Relaxed structures from a DFT study of perovskite SrTiO3 with 1 Zr for Ti in 4 formula units; (001) film at +2% biaxial strain

They can include metastable forms, forms that only their symmetry keeps from distorting, and reference structures, such as a clean host or a free molecule. Many lattices were held, and may come from another functional. Learned potentials proposed many of the starting structures, and made any amorphous part.

A crystal, started in the perovskite structure (12 O, 4 Sr, 3 Ti and 1 Zr atoms), relaxed in PBEsol while clamped as a (001) film:
20
Lattice="4.0262 4.0262 0 4.0262 -4.0262 0 0.007 0.0032 -7.7844" pbc="T T T"
O 1.868 1.801 -7.781
O 6.272 -0.088 -6.011
O 3.998 1.781 -6.015
Ti 6.018 -1.985 -5.9
Zr 6.021 2.029 -5.845
O 4.118 -1.839 -5.627
O 1.845 0.034 -5.638
Sr 3.954 -3.941 -3.878
Sr 3.933 0.094 -3.882
O 2.274 2.138 -3.858
O 5.925 1.724 -3.811
O 4.098 -2.031 -2.135
O 2.036 -0.056 -2.107
Ti 5.944 -1.901 -2.003
Ti 5.932 2.117 -1.953
O 6.047 -0.062 -1.758
O 4.087 2.012 -1.751
Sr 3.991 -3.967 -0.085
O 2.305 -1.903 -0.078
Sr 3.978 0.025 -0.086

A crystal, started in the perovskite structure (12 O, 4 Sr, 3 Ti and 1 Zr atoms), relaxed in r2SCAN+rVV10 while clamped as a (001) film:
20
Lattice="4.032 4.032 0 4.032 -4.032 0 0.0091 -0.0004 -7.8035" pbc="T T T"
O 1.88 1.817 -7.803
O 6.258 -0.087 -6.016
O 3.999 1.806 -6.022
Ti 6.033 -1.996 -5.911
Zr 6.036 2.028 -5.859
O 4.123 -1.852 -5.658
O 1.858 0.037 -5.671
Sr 3.97 -3.961 -3.881
Sr 3.957 0.079 -3.884
O 2.257 2.133 -3.868
O 5.939 1.752 -3.822
O 4.104 -2.032 -2.129
O 2.037 -0.056 -2.103
Ti 5.956 -1.91 -2.005
Ti 5.945 2.117 -1.957
O 6.058 -0.063 -1.78
O 4.093 2.012 -1.77
Sr 4.003 -3.983 -0.077
O 2.286 -1.911 -0.08
Sr 3.994 0.017 -0.077

A crystal, started in the perovskite structure (12 O, 4 Sr, 3 Ti and 1 Zr atoms), relaxed in LDA while clamped as a (001) film:
20
Lattice="3.9863 3.9863 0 3.9863 -3.9863 0 0.0188 -0.0088 -7.7118" pbc="T T T"
O 6.237 -0.092 -5.962
O 3.96 1.737 -5.974
Ti 5.973 -1.978 -5.828
Zr 5.973 1.998 -5.792
O 4.083 -1.801 -5.565
O 1.808 0.033 -5.586
Sr 3.92 -3.909 -3.832
Sr 3.902 0.084 -3.834
O 5.861 1.695 -3.777
O 2.265 2.112 -3.831
O 4.049 -2.001 -2.129
O 2.008 -0.047 -2.091
Ti 5.897 -1.897 -1.971
Ti 5.885 2.083 -1.935
O 5.996 -0.054 -1.745
O 4.04 1.985 -1.731
Sr 3.961 -3.939 -0.083
O 2.296 -1.88 -0.081
Sr 3.957 0.009 -0.084
O 1.826 1.787 -0.006
